Relaxed structures: Cmc21 Si2N2O(110) on Fd-3m ZnAl2S4(100)

2 cells of Si2N2O(110) on 1 of ZnAl2S4(100), with [1-12] along [011]; the film is strained by +2.9% and −4.3% in the plane and +1.1% along its normal. The learned potential PET-MAD placed the film on the substrate, for up to three pairs of terminations. DFT then relaxed up to 6 Å on each side of the interface, with the rest of the substrate held and the rest of the film rigid, and the same atoms of each slab alone.

The interface (16 Al, 32 N, 16 O, 32 S, 32 Si and 8 Zn atoms), relaxed in r2SCAN+rVV10:
136
Lattice="7.0583 0 0 0 7.0583 0 0 0 53.76" pbc="T T F"
S 6.508 1.681 7.168
S 4.134 5.443 7.609
Al 5.408 0.062 8.046
Zn 6.99 2.797 9.024
S 1.976 0.064 9.863
Al 3.59 5.366 9.868
S 1.865 3.522 10.112
S 5.212 0.098 10.297
S 5.11 3.474 10.257
Al 3.441 1.74 10.459
Zn 0.277 0.055 11.4
S 3.499 5.2 12.474
Al 1.733 3.616 12.631
Al 5.269 3.596 12.636
S 0.013 1.943 12.737
S 3.484 1.966 12.714
S 7.054 5.215 12.72
Zn 3.529 0 13.892
S 1.635 3.529 15.047
S 5.423 3.529 15.047
Al 0 1.765 15.139
Al 0 5.294 15.139
S 1.635 0 15.231
S 5.423 0 15.231
Zn 3.529 3.529 16.387
S 0 1.635 17.543
S 0 5.423 17.543
Al 1.765 0 17.635
Al 5.294 0 17.635
S 3.529 1.635 17.727
S 3.529 5.423 17.727
Zn 0 3.529 18.883
S 1.894 0 20.038
S 5.164 0 20.038
Al 3.529 1.765 20.13
Al 3.529 5.294 20.13
S 1.894 3.529 20.222
S 5.164 3.529 20.222
Zn 0 0 21.378
S 3.557 1.901 22.558
S 7.035 1.94 22.595
Al 5.258 3.568 22.574
S 3.551 5.213 22.581
Al 1.786 3.564 22.685
S 7.029 5.168 22.716
Zn 3.785 0.056 24.009
Al 0.06 1.788 24.864
S 1.678 3.49 24.996
Al 0.063 5.257 25.122
S 1.726 7.044 25.231
S 5.488 3.541 25.284
S 5.627 0.055 25.379
S 3.267 1.833 27.402
Zn 5.104 3.177 27.504
S 0.567 5.207 27.53
Al 1.921 6.997 27.572
N 5.626 3.671 29.26
N 2.019 0.192 29.384
Si 6.554 5.083 29.396
Si 2.96 1.612 29.473
O 5.681 6.388 29.792
O 2.194 2.94 29.95
N 4.336 1.444 30.463
N 0.739 5.002 30.571
Si 5.384 2.793 30.716
Si 1.824 6.326 30.808
Si 4.757 6.936 31.033
Si 1.199 3.447 31.121
N 6.939 2.357 31.344
N 3.411 5.887 31.335
O 4.792 3.704 31.926
O 1.284 0.186 32.03
N 5.631 0.113 32.516
Si 0.024 1.082 32.497
Si 3.571 4.603 32.481
N 2.106 3.664 32.564
N 0.46 1.765 34.023
N 4.017 5.277 34.01
Si 1.432 3.206 34.081
Si 4.965 6.735 34.06
O 4.074 0.906 34.617
O 0.545 4.435 34.617
N 2.728 3.055 35.191
N 6.257 6.584 35.191
Si 0.244 0.871 35.488
Si 3.773 4.4 35.488
Si 3.145 1.502 35.795
Si 6.674 5.031 35.795
N 1.8 0.457 36.091
N 5.329 3.986 36.091
O 6.707 1.796 36.67
O 3.178 5.325 36.67
Si 5.482 2.691 37.213
Si 1.953 6.22 37.213
N 4.035 1.733 37.263
N 0.505 5.262 37.263
N 5.95 3.342 38.742
N 2.421 6.871 38.742
Si 3.386 1.255 38.79
Si 6.915 4.784 38.79
O 2.498 2.482 39.338
O 6.027 6.011 39.338
N 4.681 1.102 39.912
N 1.152 4.631 39.912
Si 5.726 2.447 40.209
Si 2.197 5.976 40.209
Si 1.569 3.077 40.516
Si 5.098 6.606 40.516
N 0.224 2.033 40.812
N 3.753 5.562 40.812
O 5.131 3.372 41.391
O 1.602 6.901 41.391
Si 0.373 0.736 41.932
Si 3.902 4.265 41.932
N 2.456 3.307 41.979
N 5.985 6.836 41.979
N 0.814 1.413 43.463
Si 1.752 2.888 43.499
N 4.343 4.942 43.463
Si 5.281 6.417 43.499
O 4.322 0.584 43.929
O 0.793 4.113 43.929
N 3.027 2.749 44.657
N 6.556 6.278 44.657
Si 0.602 0.521 44.923
Si 4.131 4.051 44.923
Si 3.512 1.169 45.237
Si 7.041 4.699 45.237
N 2.167 0.089 45.476
N 5.696 3.618 45.476
O 0.156 1.525 46.156
Si 5.751 2.14 46.238
O 3.685 5.054 46.156
Si 2.222 5.67 46.238
N 4.443 1.297 46.607
N 0.914 4.826 46.607

The strained slab of Cmc21 Si2N2O(110) alone (32 N, 16 O and 32 Si atoms), relaxed in r2SCAN+rVV10:
80
Lattice="7.0583 0 0 0 7.0583 0 0 0 30.24" pbc="T T F"
N 1.992 0.217 6.502
N 5.521 3.746 6.502
Si 2.837 1.523 6.869
Si 6.366 5.053 6.869
O 2.221 2.985 6.962
O 5.75 6.514 6.962
N 4.319 1.467 7.625
N 0.79 4.996 7.625
Si 5.397 2.815 7.871
Si 1.868 6.344 7.871
Si 1.216 3.433 8.192
Si 4.745 6.962 8.192
N 6.976 2.328 8.454
N 3.447 5.857 8.454
O 1.278 0.089 9.181
O 4.807 3.619 9.181
Si 0.057 1.053 9.615
Si 3.586 4.582 9.614
N 5.635 0.118 9.652
N 2.106 3.647 9.652
N 0.475 1.757 11.137
N 4.004 5.286 11.137
Si 1.433 3.204 11.187
Si 4.962 6.733 11.187
O 4.075 0.905 11.733
O 0.546 4.435 11.733
N 2.729 3.055 12.307
N 6.259 6.584 12.307
Si 0.245 0.871 12.604
Si 3.774 4.4 12.604
Si 3.146 1.501 12.911
Si 6.676 5.03 12.911
N 1.801 0.457 13.207
N 5.33 3.986 13.207
O 6.708 1.796 13.786
O 3.179 5.325 13.786
Si 5.484 2.69 14.329
Si 1.955 6.22 14.329
N 4.036 1.732 14.379
N 0.507 5.262 14.379
Si 3.387 1.255 15.907
N 5.951 3.341 15.858
Si 6.916 4.784 15.907
N 2.422 6.87 15.858
O 2.5 2.481 16.454
O 6.029 6.011 16.454
N 4.683 1.101 17.028
N 1.154 4.63 17.028
Si 5.728 2.447 17.325
Si 2.198 5.976 17.325
Si 1.571 3.077 17.632
Si 5.1 6.606 17.632
N 0.225 2.033 17.928
N 3.754 5.562 17.928
O 5.133 3.372 18.507
O 1.603 6.901 18.507
Si 0.374 0.736 19.048
Si 3.904 4.265 19.048
N 2.458 3.307 19.095
N 5.987 6.836 19.095
N 0.816 1.412 20.579
Si 1.753 2.887 20.615
N 4.345 4.941 20.579
Si 5.282 6.416 20.615
O 4.324 0.583 21.045
O 0.795 4.112 21.045
N 3.029 2.748 21.773
N 6.558 6.277 21.773
Si 0.604 0.521 22.04
Si 4.133 4.05 22.04
Si 3.513 1.169 22.353
Si 7.043 4.698 22.353
N 2.168 0.088 22.592
N 5.697 3.617 22.592
O 0.157 1.524 23.272
O 3.686 5.053 23.272
Si 5.753 2.14 23.355
Si 2.224 5.669 23.355
N 4.445 1.296 23.723
N 0.916 4.825 23.723
